Relaxed structures from a DFT study of interstitial H in amorphous In-Ga oxide (In:Ga = 1:5)

They can include metastable forms and reference structures, such as a clean host or a free molecule. Learned potentials proposed many of the starting structures, and made any amorphous part.

A periodic cell (Ga60HIn12O108, charge -1), relaxed in HSE06:
181
Lattice="13.0567 0 0 0 13.0567 0 0 0 13.0567" pbc="T T T"
Ga 11.396 1.038 0.056
O 5.185 10.622 0.064
O 12.528 10.255 0.155
O 12.602 2.417 0.281
Ga 9.614 5.256 0.379
O 6.124 5.566 0.547
In 1.064 11.559 0.474
O 1.802 0.497 0.62
In 7.144 10.335 0.593
Ga 6.303 1.303 0.777
O 4.6 0.412 0.944
Ga 12.18 4.087 0.86
O 12.783 7.436 0.932
O 9.932 8.656 0.925
Ga 2.354 4.004 1.175
O 3.485 5.398 1.194
O 0.66 4.763 1.527
O 10.755 0.284 1.59
Ga 9.563 11.863 1.575
Ga 2.992 8.883 1.682
Ga 3.062 0.999 1.837
O 8.701 6.147 1.815
O 10.682 4.399 1.857
O 4.552 7.891 1.903
In 11.754 9.268 1.882
O 2.285 10.546 1.857
Ga 6.875 5.453 2.2
O 7.353 8.954 2.178
O 7.823 11.898 2.195
O 3.009 2.738 2.322
Ga 0.455 6.49 2.315
O 2.033 7.373 2.347
Ga 8.9 7.931 2.284
O 6.696 1.471 2.537
O 0.244 11.872 2.543
O 10.706 10.958 2.646
O 7.747 3.94 2.838
Ga 3.457 6.303 2.815
Ga 5.896 8.251 3.108
Ga 11.736 12.59 3.13
O 5.249 4.501 3.305
O 0.08 9.063 3.453
Ga 1.285 10.614 3.536
Ga 7.072 12.93 3.47
O 2.724 0.34 3.579
In 9.596 4.451 3.574
O 2.371 4.946 3.635
O 6.715 6.651 3.599
O 10.135 8.06 3.599
O 12.674 1.292 3.707
Ga 6.37 2.987 3.696
H 2.14 8.449 3.689
O 5.412 12.125 3.819
O 2.793 9.155 3.853
Ga 3.517 3.532 4.146
O 13.006 6.245 4.061
O 4.796 2.123 4.396
O 4.144 6.853 4.432
Ga 1.287 1.2 4.469
Ga 4.306 0.397 4.575
O 9.803 2.62 4.624
O 5.397 9.138 4.592
O 10.777 12.953 4.706
Ga 0.916 4.596 4.807
Ga 5.488 5.669 4.875
O 7.671 0.619 5.045
Ga 11.46 1.892 4.973
O 1.882 2.859 4.976
O 12.228 3.847 5.041
Ga 12.968 7.89 5.021
Ga 9.979 8.757 5.248
Ga 5.273 10.845 5.233
O 9.644 5.391 5.449
Ga 3.625 8.414 5.386
O 6.976 3.352 5.473
O 9.19 10.358 5.629
O 4.382 4.39 5.739
Ga 8.409 2.207 5.752
O 1.58 7.944 5.833
O 11.728 9.103 5.758
O 1.123 0.228 6.028
Ga 9.989 11.98 6.032
In 1.841 11.233 6.067
Ga 11.35 4.985 6.245
O 6.805 11.034 6.168
O 4.65 12.839 6.222
O 6.479 6.291 6.335
O 3.78 10.166 6.253
O 1.666 5.025 6.544
O 8.766 7.952 6.493
Ga 8.326 6.106 6.606
O 12.136 6.615 6.62
O 11.57 1.479 6.789
Ga 5.309 3.157 6.751
Ga 7.809 9.639 6.922
In 6.799 12.938 6.919
Ga 1.982 6.755 7.139
O 3.757 7.412 7.091
O 3.653 2.373 7.298
O 8.855 12.773 7.32
Ga 0.146 0.847 7.423
Ga 12.011 9.99 7.372
O 8.955 2.462 7.535
Ga 2.29 3.561 7.491
O 11.053 11.524 7.525
O 6.336 1.78 7.607
Ga 5.545 7.293 7.589
O 6.13 9.014 7.605
O 0.728 10.261 7.557
O 0.853 2.509 7.921
O 11.346 4.235 7.873
Ga 10.737 2.572 8.121
O 8.33 5.079 8.134
O 2.903 12.006 8.164
In 4.089 0.644 8.341
O 5.837 4.101 8.345
In 4.462 10.3 8.281
Ga 12.13 6.986 8.438
Ga 7.486 3.164 8.515
O 11.351 8.695 8.533
O 8.778 10.151 8.501
O 5.605 12.153 8.568
O 0.956 6.741 8.724
Ga 9.442 11.875 8.818
O 0.324 12.929 8.933
O 2.551 4.287 9.297
O 5.653 6.897 9.354
Ga 9.714 8.859 9.419
In 1.478 11.06 9.355
O 11.662 1.833 9.588
Ga 0.246 2.675 9.638
O 10.961 6.372 9.718
O 3.018 9.676 9.669
Ga 5.494 5.131 9.803
O 8.226 7.809 9.774
In 8.792 5.814 10.021
O 4.445 1.959 10.127
Ga 1.468 5.589 10.1
O 7.554 2.305 10.248
O 5.705 9.945 10.224
Ga 6.283 11.669 10.215
O 7.966 12.259 10.152
O 9.872 3.904 10.331
O 0.036 4.384 10.341
O 10.38 12.355 10.323
Ga 12.147 12.807 10.287
O 12.847 11.008 10.511
O 1.581 1.929 10.648
Ga 6.545 8.281 10.647
Ga 11.393 4.899 10.721
Ga 3.19 3.169 10.83
O 7.028 4.963 10.815
Ga 6.01 1.526 11.116
O 0.036 8.144 11.145
O 10.356 9.252 11.116
O 4.373 4.676 11.191
O 5.231 12.799 11.222
Ga 8.978 2.75 11.429
Ga 12.156 9.636 11.485
In 3.819 9.539 11.585
O 1.973 6.162 11.746
O 5.049 7.852 11.713
Ga 8.885 12.753 11.677
O 12.706 0.252 12.041
O 9.886 1.285 12.084
O 9.228 6.475 12.062
O 7.591 8.953 12.136
O 2.734 11.401 12.102
Ga 9.294 8.289 12.296
Ga 1.094 1.676 12.426
O 7.32 0.647 12.458
Ga 6.701 4.29 12.484
O 11.319 4.936 12.547
Ga 0.968 7.558 12.545
O 2.378 3.114 12.626
In 4.116 6.308 12.575
O 5.787 2.676 12.663
Ga 4.291 12.175 12.708
O 8.487 3.802 12.887
O 2.579 8.461 12.944
O 8.97 11.406 12.952

A periodic cell (Ga60In12O108), relaxed in r2SCAN:
180
Lattice="13.0567 0 0 0 13.0567 0 0 0 13.0567" pbc="T T T"
O 5.221 10.653 0.043
Ga 11.42 1.106 0.087
O 12.433 10.294 0.21
O 12.625 2.487 0.286
Ga 9.625 5.296 0.393
O 1.769 0.442 0.57
O 6.086 5.574 0.575
In 7.197 10.393 0.595
Ga 6.358 1.327 0.811
Ga 12.207 4.174 0.848
O 4.631 0.449 0.86
O 12.835 7.437 0.899
O 9.849 8.661 0.932
Ga 2.362 4.035 1.209
O 3.375 5.523 1.231
O 0.682 4.825 1.547
Ga 2.876 8.841 1.54
O 10.821 0.304 1.598
Ga 9.659 11.872 1.56
Ga 3.067 1.005 1.729
O 2.029 10.451 1.686
O 10.692 4.465 1.838
O 8.659 6.162 1.847
O 4.47 7.95 1.828
In 11.654 9.185 1.867
O 7.306 9.027 2.204
O 7.92 11.951 2.168
O 3.103 2.743 2.272
Ga 6.804 5.498 2.259
Ga 0.493 6.57 2.348
Ga 8.811 7.948 2.318
O 6.722 1.515 2.572
O 2.02 7.568 2.602
O 10.823 10.998 2.647
O 7.71 4.001 2.903
Ga 3.384 6.352 2.891
Ga 5.785 8.353 3.054
Ga 11.715 12.651 3.228
O 5.218 4.556 3.348
Ga 1.125 10.457 3.338
O 0.39 12.112 3.334
O 2.755 0.302 3.425
O 13.016 8.993 3.418
Ga 7.165 12.956 3.47
O 12.557 1.409 3.65
In 9.597 4.52 3.565
O 6.603 6.771 3.596
O 10.115 8.102 3.58
Ga 6.343 3.026 3.736
O 2.353 4.917 3.654
O 5.526 12.174 3.751
O 12.967 6.207 4.048
Ga 3.442 3.446 4.159
Ga 1.176 0.927 4.289
O 4.942 9.362 4.289
Ga 4.314 0.363 4.403
O 4.798 2.108 4.47
O 4.042 6.98 4.486
O 9.767 2.67 4.609
O 2.333 10.21 4.646
O 10.662 13.022 4.713
O 1.791 2.693 4.845
Ga 0.875 4.478 4.777
Ga 5.355 5.728 4.915
Ga 11.437 1.978 4.987
Ga 12.97 7.827 5.027
O 7.689 0.615 5.091
O 12.167 3.854 5.06
Ga 5.17 10.898 5.237
Ga 3.323 8.598 5.307
Ga 10.033 8.758 5.265
O 6.936 3.326 5.542
O 9.64 5.409 5.468
O 9.223 10.358 5.647
Ga 8.414 2.22 5.746
O 4.303 4.366 5.76
O 1.596 7.844 5.803
O 11.793 9.118 5.756
O 1.074 0.052 5.951
Ga 10.046 11.976 6.047
O 4.238 12.502 5.963
O 6.777 10.984 6.104
Ga 11.329 4.996 6.29
O 6.464 6.264 6.314
In 2.305 11.444 6.392
O 1.606 4.911 6.523
O 8.814 7.939 6.499
O 3.91 9.972 6.514
Ga 8.308 6.106 6.602
O 12.125 6.629 6.622
Ga 5.285 3.099 6.719
O 11.568 1.449 6.786
Ga 7.852 9.624 6.915
In 6.92 12.865 6.94
Ga 2.047 6.628 7.104
O 3.755 7.278 7.163
O 3.654 2.269 7.281
Ga 12.17 10.027 7.338
Ga 0.142 0.74 7.37
O 8.941 12.756 7.363
O 8.93 2.424 7.548
Ga 2.301 3.47 7.459
O 11.153 11.53 7.512
O 6.225 1.64 7.636
Ga 5.527 7.248 7.587
O 6.262 8.92 7.647
O 0.886 10.309 7.561
O 0.868 2.397 7.886
O 11.346 4.193 7.898
Ga 10.735 2.523 8.129
O 8.316 5.06 8.131
O 5.824 4.032 8.346
Ga 12.188 7.031 8.441
In 4.619 10.156 8.41
O 3.028 12.085 8.379
In 4.249 0.706 8.547
Ga 7.5 3.185 8.523
O 8.829 10.147 8.502
O 5.702 12.082 8.507
O 11.474 8.768 8.554
O 0.987 6.707 8.686
Ga 9.559 11.839 8.837
O 0.33 12.829 8.905
O 2.572 4.228 9.259
O 5.732 6.87 9.365
Ga 9.791 8.845 9.387
In 1.577 11.02 9.441
O 11.687 1.77 9.603
Ga 0.276 2.639 9.597
O 10.981 6.397 9.69
O 3.077 9.578 9.708
Ga 5.505 5.105 9.803
O 8.299 7.81 9.78
Ga 1.491 5.542 10.04
In 8.81 5.804 10.014
O 8.075 12.305 10.136
O 4.505 2.029 10.22
O 7.603 2.295 10.244
Ga 6.411 11.671 10.173
O 9.905 3.898 10.31
O 0.05 4.343 10.298
O 5.807 9.946 10.25
Ga 12.203 12.883 10.296
O 10.505 12.234 10.369
O 1.609 1.922 10.65
Ga 6.614 8.241 10.637
Ga 11.425 4.908 10.685
O 7.046 4.93 10.818
Ga 3.194 3.2 10.861
O 0.072 11.1 10.852
O 0.011 8.178 11.092
O 10.374 9.276 11.107
O 5.3 12.817 11.106
Ga 6.091 1.55 11.16
O 4.365 4.702 11.198
Ga 9.011 2.772 11.434
Ga 12.144 9.663 11.516
In 3.925 9.515 11.602
O 1.942 6.09 11.708
O 5.132 7.83 11.728
Ga 8.961 12.75 11.691
O 2.851 11.423 11.96
O 12.725 0.305 12.061
O 9.929 1.296 12.066
O 9.203 6.486 12.07
O 7.606 8.994 12.125
Ga 9.289 8.305 12.271
Ga 1.101 1.725 12.434
Ga 0.935 7.483 12.448
O 7.348 0.613 12.485
Ga 6.742 4.323 12.52
O 11.344 4.999 12.517
In 4.135 6.32 12.599
Ga 4.387 12.216 12.621
O 5.849 2.699 12.696
O 2.397 3.129 12.655
O 2.568 8.382 12.838
O 8.526 3.815 12.906
O 9.063 11.392 12.94
In 1.045 11.538 13.054
